Relaxed structures from a DFT study of a stack of HfO2 on GaAs(110)

They can include metastable forms and reference structures, such as a clean host or a free molecule. Learned potentials proposed many of the starting structures, and made any amorphous part.

A periodic cell (As48Ga48H4Hf39O78), relaxed in r2SCAN:
217
Lattice="11.3358 0 0 0 12.0234 0 -0.0142 0.5917 27.5038" pbc="T T T"
Ga 8.209 2.272 0.109
As 1.25 0.11 0.303
As 6.896 4.374 0.286
Ga 2.833 2.051 0.436
As 1.322 4.042 0.432
Ga 8.693 10.378 0.485
Ga 8.499 6.166 0.629
Ga 2.658 10.155 0.575
As 1.29 8.082 0.717
As 7.337 8.323 0.651
Ga 2.625 6.03 0.8
Ga 5.846 0.189 2.2
As 9.815 2.18 2.197
Ga 0.019 0.233 2.403
As 4.298 2.122 2.417
Ga 5.66 4.177 2.415
As 4.31 10.244 2.372
Ga 11.308 4.09 2.46
As 4.319 6.21 2.503
Ga 5.699 8.242 2.504
As 9.949 6.143 2.561
As 9.961 10.255 2.556
Ga 11.253 8.203 2.698
Ga 8.515 2.16 4.307
As 1.433 0.215 4.428
As 7.08 0.173 4.352
Ga 2.919 2.164 4.446
As 1.464 4.157 4.41
As 7.079 4.151 4.422
Ga 2.869 10.242 4.404
Ga 2.857 6.19 4.489
Ga 8.473 6.158 4.507
As 7.104 8.2 4.498
Ga 8.498 10.225 4.506
As 1.467 8.211 4.554
As 9.928 2.185 6.341
Ga 5.69 0.177 6.375
Ga 0.029 4.178 6.4
Ga 5.683 4.173 6.448
As 4.254 10.212 6.431
Ga 0.021 0.193 6.454
As 4.274 2.171 6.476
As 4.279 6.187 6.488
As 9.937 6.183 6.467
Ga 0.017 8.197 6.531
Ga 5.673 8.209 6.479
As 9.947 10.203 6.489
Ga 8.515 2.187 8.357
As 1.459 4.191 8.386
Ga 2.836 10.216 8.449
As 7.116 12.188 8.368
As 1.41 0.184 8.491
Ga 2.846 2.169 8.474
As 7.091 4.183 8.452
Ga 2.868 6.195 8.501
Ga 8.51 6.191 8.464
As 1.448 8.187 8.514
As 7.096 8.207 8.476
Ga 8.544 10.192 8.503
As 9.975 2.207 10.337
Ga 5.676 12.195 10.345
Ga 0.063 4.203 10.371
Ga 5.631 4.181 10.445
As 4.241 2.159 10.486
As 4.263 6.211 10.527
As 9.932 6.177 10.457
Ga 0.054 8.147 10.534
Ga 5.649 8.239 10.46
As 4.202 10.222 10.471
As 9.996 10.164 10.512
Ga 0.022 12.212 10.544
As 7.276 12.189 12.213
Ga 8.496 2.281 12.255
As 1.521 4.175 12.336
As 7.03 4.197 12.441
Ga 8.385 6.218 12.364
As 7.025 8.235 12.463
Ga 8.569 10.127 12.501
Ga 2.74 10.214 12.498
Ga 2.909 2.136 12.586
As 1.457 8.119 12.573
As 1.366 12.236 12.641
Ga 2.971 6.148 12.657
Ga 5.67 12.11 13.937
As 10.015 2.337 14.208
Ga 11.321 4.497 14.154
As 9.67 6.243 14.413
Ga 11.177 8.198 14.419
As 4.155 10.235 14.415
Ga 5.692 4.167 14.527
Ga 5.649 8.252 14.516
As 4.339 2.071 14.572
Ga 11.125 12.228 14.629
As 9.791 10.195 14.683
As 4.298 6.189 14.759
H 8.961 2.393 15.294
O 1.16 5.055 15.431
O 6.491 11.692 15.595
H 6.598 8.482 15.734
O 7.023 4.135 15.956
O 0.404 8.024 16.318
O 0.081 0.728 16.516
Hf 4.369 11.941 16.62
Hf 8.328 5.626 16.736
Hf 1.563 6.261 16.827
O 8.662 7.905 17.215
O 9.067 3.832 17.308
Hf 10.242 9.076 17.331
O 6.529 6.312 17.432
Hf 7.235 11.625 17.383
O 3.083 1.202 17.474
O 5.855 1.208 17.469
O 2.733 10.763 17.481
Hf 10.391 2.343 17.644
Hf 6.925 2.879 17.619
O 3.235 7.502 17.632
O 8.531 1.324 17.689
O 2.887 4.93 17.715
O 5.376 10.524 17.776
O 8.981 10.669 17.816
O 5.092 3.795 17.852
O 0.23 5.542 18.047
Hf 4.636 5.956 18.011
Hf 1.296 12.201 18.061
O 1.081 2.478 18.205
Hf 3.21 3.033 18.385
Hf 3.706 9.308 18.477
O 8.715 5.963 18.747
O 0.07 10.432 18.677
Hf 7.421 7.584 18.93
O 10.81 0.948 19.134
O 10.631 7.95 19.055
O 5.279 7.774 19.233
O 7.25 11.807 19.491
Hf 10.547 5.942 19.643
Hf 9.325 11.707 19.605
O 7.158 3.234 19.658
O 10.419 3.475 19.677
O 2.154 9.079 19.864
O 7.697 9.29 19.886
O 1.93 0.682 19.989
O 4.345 2.15 20.042
O 4.917 5.24 19.981
O 2.255 3.757 20.056
O 4.203 10.38 20.219
Hf 0.72 2.419 20.439
Hf 0.164 9.165 20.374
Hf 6.279 10.491 20.647
O 7.251 6.832 20.829
Hf 8.778 3.403 20.932
O 8.93 1.261 20.976
Hf 5.53 3.461 20.968
O 0.671 6.395 21.042
O 10.132 10.612 21.089
Hf 3.491 0.595 21.243
O 9.409 5.294 21.233
Hf 5.26 6.805 21.264
O 3.287 7.074 21.451
Hf 2.265 5.172 21.56
O 5.425 12.113 21.618
O 10.044 8.045 21.686
Hf 3.124 9.171 21.742
O 5.292 8.835 21.879
O 0.162 1.287 22.089
O 0.888 3.704 22.116
O 7.218 4.344 22.12
O 4.107 4.286 22.245
O 1.139 8.926 22.236
O 7.535 10.861 22.342
O 2.892 1.874 22.586
Hf 8.179 6.269 22.582
O 3.055 11.065 22.574
O 5.931 2.321 22.71
Hf 9.196 9.581 22.742
Hf 9.665 0.898 22.867
O 9.323 2.996 22.858
Hf 0.201 7.253 23.066
O 5.87 6.509 23.184
O 7.742 8.272 23.342
O 1.779 5.895 23.383
Hf 6.259 12.276 23.41
O 9.993 6.057 23.621
Hf 0.94 2.425 23.75
O 10.031 11.146 23.803
Hf 5.802 8.653 23.917
O 3.534 8.817 23.94
Hf 4.223 3.047 23.963
Hf 7.597 3.188 24.01
O 7.911 1.142 24.053
O 10.254 8.604 24.186
O 5.537 10.606 24.307
O 4.589 0.963 24.494
O 7.811 5.33 24.485
O 10.709 1.453 24.618
Hf 3.41 11.393 24.563
O 1.717 12.451 24.67
O 2.424 3.22 24.838
O 4.006 5.048 24.789
O 0.18 4.226 24.896
O 5.919 3.535 25.019
Hf 5.818 5.687 25.202
O 0.883 7.28 25.17
Hf 2.032 5.257 25.292
O 0.961 9.881 25.33
Hf 9.814 5.093 25.382
Hf 11.302 11.677 25.402
O 5.685 7.626 25.568
Hf 2.553 8.542 25.666
O 8.814 3.376 25.787
Hf 10.732 8.58 26.09
O 3.419 10.318 26.313
O 3.113 6.774 26.425
O 9.738 6.79 26.57
O 10.01 10.435 26.605
H 3.88 2.625 26.791
H 6.418 8.889 26.962
As 7.034 0.707 27.499

A periodic cell (As48Ga48H4Hf39O78), relaxed in HSE06:
217
Lattice="11.3358 0 0 0 12.0234 0 -0.0142 0.5917 27.5038" pbc="T T T"
As 7.05 0.111 -0.002
Ga 8.211 2.269 0.108
As 1.249 0.105 0.304
As 6.9 4.371 0.285
Ga 2.833 2.044 0.435
As 1.327 4.036 0.436
Ga 8.695 10.371 0.477
Ga 8.506 6.16 0.631
Ga 2.659 10.152 0.573
As 1.291 8.077 0.72
As 7.336 8.314 0.651
Ga 2.629 6.025 0.797
Ga 5.85 0.185 2.199
As 9.813 2.176 2.193
Ga 0.017 0.229 2.403
As 4.3 2.116 2.416
Ga 5.66 4.172 2.412
As 4.31 10.242 2.372
Ga 11.31 4.084 2.461
As 4.321 6.207 2.503
Ga 5.7 8.24 2.504
As 9.954 6.138 2.564
As 9.959 10.25 2.553
Ga 11.252 8.2 2.704
Ga 8.517 2.158 4.304
As 1.432 0.213 4.426
As 7.08 0.17 4.351
Ga 2.921 2.159 4.445
As 7.079 4.147 4.421
As 1.467 4.152 4.41
Ga 2.87 10.241 4.403
Ga 2.858 6.186 4.487
Ga 8.473 6.154 4.507
As 7.106 8.197 4.497
Ga 8.498 10.222 4.507
As 1.471 8.209 4.555
As 9.929 2.183 6.339
Ga 5.691 0.174 6.375
Ga 0.03 4.175 6.399
Ga 5.685 4.17 6.447
As 4.255 10.21 6.431
Ga 0.022 0.191 6.454
As 4.275 2.168 6.477
As 4.281 6.184 6.486
As 9.939 6.18 6.466
Ga 0.019 8.194 6.531
Ga 5.674 8.206 6.479
As 9.948 10.201 6.489
Ga 8.517 2.185 8.356
As 1.461 4.189 8.385
Ga 2.837 10.215 8.448
As 7.118 12.186 8.368
As 1.409 0.183 8.492
Ga 2.847 2.166 8.475
As 7.092 4.181 8.453
Ga 2.87 6.192 8.5
Ga 8.512 6.189 8.463
As 1.45 8.185 8.513
As 7.098 8.206 8.474
Ga 8.547 10.19 8.503
As 9.978 2.207 10.335
Ga 5.678 12.193 10.345
Ga 0.066 4.203 10.371
Ga 5.631 4.18 10.445
As 4.242 2.157 10.488
As 4.265 6.212 10.525
As 9.934 6.176 10.456
Ga 0.057 8.145 10.534
Ga 5.65 8.239 10.457
As 4.201 10.222 10.472
As 9.999 10.162 10.512
Ga 0.023 12.211 10.547
As 7.287 12.187 12.206
Ga 8.497 2.284 12.252
As 1.527 4.175 12.334
As 7.029 4.198 12.444
Ga 8.386 6.218 12.361
As 7.026 8.234 12.46
Ga 8.575 10.123 12.501
Ga 2.739 10.215 12.499
Ga 2.91 2.133 12.586
As 1.458 8.118 12.573
As 1.364 12.236 12.645
Ga 2.974 6.148 12.654
Ga 5.683 12.104 13.933
As 10.018 2.347 14.202
Ga -0.005 4.504 14.155
As 9.674 6.247 14.409
Ga 11.183 8.202 14.422
As 4.162 10.238 14.412
Ga 5.694 4.164 14.534
Ga 5.649 8.252 14.514
As 4.35 2.062 14.563
Ga 11.125 12.239 14.632
As 9.798 10.199 14.681
As 4.297 6.188 14.756
H 8.972 2.41 15.295
O 1.154 5.06 15.44
O 6.477 11.694 15.605
H 6.606 8.473 15.732
O 7.017 4.135 15.967
O 0.403 8.03 16.318
O 0.081 0.743 16.516
Hf 4.368 11.952 16.618
Hf 8.325 5.624 16.737
Hf 1.569 6.268 16.828
O 8.659 7.901 17.215
O 9.057 3.827 17.312
Hf 10.235 9.075 17.332
O 6.531 6.31 17.44
Hf 7.227 11.621 17.39
O 3.079 1.215 17.468
O 5.858 1.207 17.473
O 2.735 10.778 17.483
Hf 10.387 2.344 17.648
Hf 6.923 2.878 17.629
O 3.238 7.505 17.635
O 8.531 1.321 17.701
O 2.894 4.934 17.711
O 5.367 10.53 17.774
O 8.973 10.666 17.816
O 5.093 3.797 17.866
Hf 4.637 5.956 18.014
O 0.243 5.564 18.06
Hf 1.298 12.218 18.062
O 1.08 2.48 18.21
Hf 3.207 3.04 18.389
Hf 3.701 9.316 18.476
O 8.72 5.964 18.74
O 0.057 10.441 18.676
Hf 7.422 7.578 18.928
O 10.817 0.955 19.133
O 10.628 7.959 19.06
O 5.276 7.765 19.233
O 7.256 11.799 19.493
Hf 10.547 5.95 19.647
Hf 9.328 11.716 19.596
O 7.155 3.231 19.667
O 10.418 3.477 19.678
O 2.151 9.094 19.866
O 7.673 9.283 19.88
O 1.935 0.696 19.988
O 4.338 2.158 20.049
O 4.908 5.243 19.99
O 2.249 3.766 20.054
O 4.208 10.37 20.218
Hf 0.719 2.426 20.437
Hf 0.16 9.177 20.375
Hf 6.278 10.49 20.652
O 7.246 6.827 20.827
Hf 8.776 3.405 20.932
O 8.939 1.264 20.977
Hf 5.525 3.467 20.974
O 0.667 6.385 21.052
O 10.12 10.615 21.084
Hf 3.491 0.603 21.247
O 9.4 5.297 21.229
Hf 5.258 6.816 21.255
O 3.288 7.077 21.453
Hf 2.267 5.171 21.568
O 5.422 12.115 21.616
O 10.054 8.059 21.683
Hf 3.119 9.173 21.743
O 5.284 8.837 21.883
O 0.162 1.296 22.087
O 0.901 3.699 22.119
O 7.216 4.338 22.12
O 1.138 8.926 22.23
O 4.104 4.279 22.252
O 7.525 10.854 22.345
O 2.892 1.872 22.596
Hf 8.169 6.265 22.582
O 3.055 11.07 22.564
O 5.926 2.323 22.717
Hf 9.194 9.584 22.742
Hf 9.668 0.907 22.87
O 9.313 2.997 22.857
Hf 0.195 7.254 23.062
O 5.872 6.516 23.178
O 7.742 8.273 23.335
O 1.776 5.903 23.384
Hf 6.256 12.277 23.407
O 9.982 6.066 23.621
Hf 0.954 2.414 23.746
O 10.027 11.151 23.799
Hf 5.803 8.655 23.913
O 3.528 8.849 23.949
O 7.909 1.143 24.045
Hf 4.222 3.042 23.969
Hf 7.594 3.187 24.012
O 10.252 8.607 24.182
O 5.538 10.609 24.305
O 4.59 0.954 24.489
O 7.807 5.325 24.48
O 10.719 1.45 24.612
Hf 3.417 11.378 24.556
O 1.718 12.435 24.67
O 2.422 3.223 24.84
O 4.004 5.044 24.791
O 0.18 4.236 24.899
O 5.918 3.542 25.017
Hf 5.813 5.686 25.194
O 0.879 7.285 25.168
Hf 2.027 5.255 25.289
O 0.953 9.875 25.339
Hf 9.812 5.095 25.376
Hf 11.303 11.672 25.399
O 5.69 7.625 25.559
Hf 2.543 8.543 25.673
O 8.812 3.381 25.788
Hf 10.73 8.577 26.085
O 3.411 10.317 26.313
O 3.105 6.773 26.421
O 9.736 6.786 26.569
O 10.007 10.433 26.599
H 3.886 2.613 26.789
H 6.422 8.853 26.96
